Relaxed structures: Fm-3m Pt(111) on P6/mmm HfB2(0001)

9 cells of Pt(111) on 7 of HfB2(0001), with [1-10] along [5-4-10]; the film is strained by −0.7% and −0.7% in the plane and +1.2% along its normal. The learned potential PET-MAD placed the film on the substrate, for up to three pairs of terminations. DFT then relaxed up to 6 Å on each side of the interface, with the rest of the substrate held and the rest of the film rigid, and the same atoms of each slab alone.

The interface (B56Hf28Pt54), relaxed in r2SCAN+rVV10:
138
Lattice="-1.5664 8.1392 0 -6.2656 -5.4261 0 0 0 40.32" pbc="T T F"
B -6.262 -3.62 7.248
B -6.264 -1.812 7.248
B -3.131 -1.812 7.248
B -4.695 -0.907 7.248
B -1.563 -0.907 7.248
B -4.698 0.901 7.248
B -1.565 0.901 7.248
B -6.262 1.806 7.248
B -3.129 1.806 7.248
B -6.264 3.614 7.248
B -3.131 3.614 7.248
B -4.695 4.519 7.248
B -1.563 4.519 7.248
B -1.565 6.327 7.248
Hf -4.7 -2.715 8.852
Hf -6.266 -0.002 8.852
Hf -3.133 -0.002 8.852
Hf -4.7 2.711 8.852
Hf -1.567 2.711 8.852
Hf -3.133 5.424 8.852
Hf -1.567 8.137 8.852
B -6.265 -3.62 10.6
B -6.265 -1.811 10.599
B -3.132 -1.81 10.599
B -4.699 -0.906 10.6
B -1.566 -0.906 10.6
B -4.699 0.902 10.599
B -1.566 0.902 10.599
B -6.265 1.806 10.6
B -3.133 1.806 10.6
B -6.265 3.616 10.599
B -3.132 3.616 10.599
B -4.699 4.52 10.6
B -1.566 4.52 10.6
B -1.566 6.329 10.599
Hf -4.699 -2.713 12.321
Hf -6.265 0 12.321
Hf -3.133 0 12.321
Hf 0 0 12.321
Hf -4.699 2.713 12.321
Hf -1.566 2.713 12.321
Hf -3.133 5.426 12.321
B -6.265 -3.617 14.058
B -6.265 -1.809 14.058
B -3.133 -1.809 14.058
B -4.699 -0.904 14.058
B -1.566 -0.904 14.058
B -4.699 0.904 14.058
B -1.566 0.904 14.058
B -6.265 1.809 14.058
B -3.133 1.809 14.058
B -6.265 3.617 14.058
B -3.133 3.617 14.058
B -4.699 4.522 14.058
B -1.566 4.522 14.058
B -1.566 6.33 14.058
Hf -4.7 -2.715 15.789
Hf -6.267 0.003 15.79
Hf -3.131 -0.001 15.79
Hf 0 0 15.796
Hf -4.701 2.715 15.79
Hf -1.566 2.712 15.79
Hf -3.132 5.428 15.79
B -6.27 -3.62 17.536
B -6.271 -1.807 17.532
B -3.131 -1.813 17.534
B -4.699 -0.904 17.512
B -1.563 -0.907 17.536
B -4.696 0.91 17.534
B -1.568 0.9 17.535
B -6.265 1.815 17.538
B -3.135 1.805 17.536
B -6.27 3.62 17.537
B -3.133 3.618 17.513
B -4.7 4.526 17.533
B -1.561 4.521 17.533
B -1.563 6.335 17.539
Hf -4.73 -2.69 19.227
Hf -6.227 0.014 19.227
Hf -3.139 -0.04 19.231
Hf -1.6 2.704 19.23
Hf -4.691 2.754 19.234
Hf -3.103 5.399 19.232
Hf -0.007 0.004 19.269
Pt -4.688 -0.913 21.427
Pt -6.629 -2.737 21.526
Pt -2.128 -1.703 21.538
Pt -2.505 0.986 21.543
Pt -5.243 1.696 21.546
Pt -3.092 3.604 21.452
Pt -5.645 4.416 21.535
Pt -1.135 5.425 21.541
Pt -7.789 2.696 21.84
Pt -3.642 -2.133 23.888
Pt -6.248 -1.216 23.883
Pt -4.134 0.574 23.891
Pt -2.045 2.42 23.932
Pt -4.654 3.268 23.928
Pt -2.623 5.104 23.925
Pt -5.686 -3.915 23.987
Pt -1.565 -0.313 23.993
Pt -6.749 1.451 23.996
Pt -5.192 -2.418 26.23
Pt -3.109 -0.626 26.23
Pt -5.705 0.275 26.232
Pt -3.618 2.086 26.236
Pt -1.537 3.911 26.235
Pt -4.159 4.802 26.234
Pt -1.012 1.196 26.253
Pt -6.23 2.992 26.255
Pt -2.066 6.606 26.26
Pt -6.74 -2.679 28.514
Pt -4.652 -0.87 28.514
Pt -7.263 0.034 28.514
Pt -2.563 0.939 28.514
Pt -5.174 1.843 28.514
Pt -7.785 2.747 28.514
Pt -3.086 3.652 28.514
Pt -5.696 4.556 28.514
Pt -3.608 6.365 28.514
Pt -5.694 -3.883 30.789
Pt -3.606 -2.075 30.789
Pt -6.217 -1.17 30.789
Pt -1.517 -0.266 30.789
Pt -4.128 0.638 30.789
Pt -6.739 1.543 30.789
Pt -2.04 2.447 30.789
Pt -4.65 3.351 30.789
Pt -2.562 5.16 30.789
Pt -5.171 -2.373 33.102
Pt -3.082 -0.564 33.102
Pt -5.693 0.34 33.102
Pt -0.994 1.245 33.102
Pt -3.604 2.149 33.102
Pt -6.215 3.054 33.102
Pt -1.516 3.958 33.102
Pt -4.127 4.862 33.102
Pt -2.038 6.671 33.102

The strained slab of Fm-3m Pt(111) alone (Pt54), relaxed in r2SCAN+rVV10:
54
Lattice="-1.5664 8.1392 0 -6.2656 -5.4261 0 0 0 25.6" pbc="T T F"
Pt -4.757 -1.2 7.09
Pt -2.669 0.609 7.09
Pt -5.279 1.513 7.09
Pt -0.58 2.418 7.09
Pt -3.191 3.322 7.09
Pt -5.801 4.226 7.09
Pt -1.102 5.131 7.09
Pt -3.713 6.035 7.09
Pt -1.624 7.844 7.09
Pt -5.767 -4.115 9.401
Pt -3.679 -2.307 9.401
Pt -6.289 -1.402 9.401
Pt -1.59 -0.498 9.401
Pt -4.201 0.407 9.401
Pt -6.811 1.311 9.401
Pt -2.112 2.215 9.401
Pt -4.723 3.12 9.401
Pt -2.634 4.928 9.401
Pt -5.216 -2.523 11.667
Pt -3.127 -0.715 11.667
Pt -5.738 0.19 11.667
Pt -1.039 1.094 11.667
Pt -3.65 1.998 11.667
Pt -6.26 2.903 11.667
Pt -1.561 3.807 11.667
Pt -4.172 4.711 11.667
Pt -2.083 6.52 11.667
Pt -6.746 -2.722 13.936
Pt -4.658 -0.913 13.936
Pt -7.268 -0.009 13.936
Pt -2.569 0.896 13.936
Pt -5.18 1.8 13.936
Pt -7.791 2.704 13.936
Pt -3.091 3.609 13.936
Pt -5.702 4.513 13.936
Pt -3.614 6.322 13.936
Pt -5.7 -3.926 16.21
Pt -3.612 -2.118 16.21
Pt -6.222 -1.213 16.21
Pt -1.523 -0.309 16.21
Pt -4.134 0.595 16.21
Pt -6.745 1.5 16.21
Pt -2.045 2.404 16.21
Pt -4.656 3.308 16.21
Pt -2.568 5.117 16.21
Pt -5.177 -2.416 18.524
Pt -3.088 -0.607 18.524
Pt -5.699 0.298 18.524
Pt -1 1.202 18.524
Pt -3.61 2.106 18.524
Pt -6.221 3.011 18.524
Pt -1.522 3.915 18.524
Pt -4.132 4.819 18.524
Pt -2.044 6.628 18.524
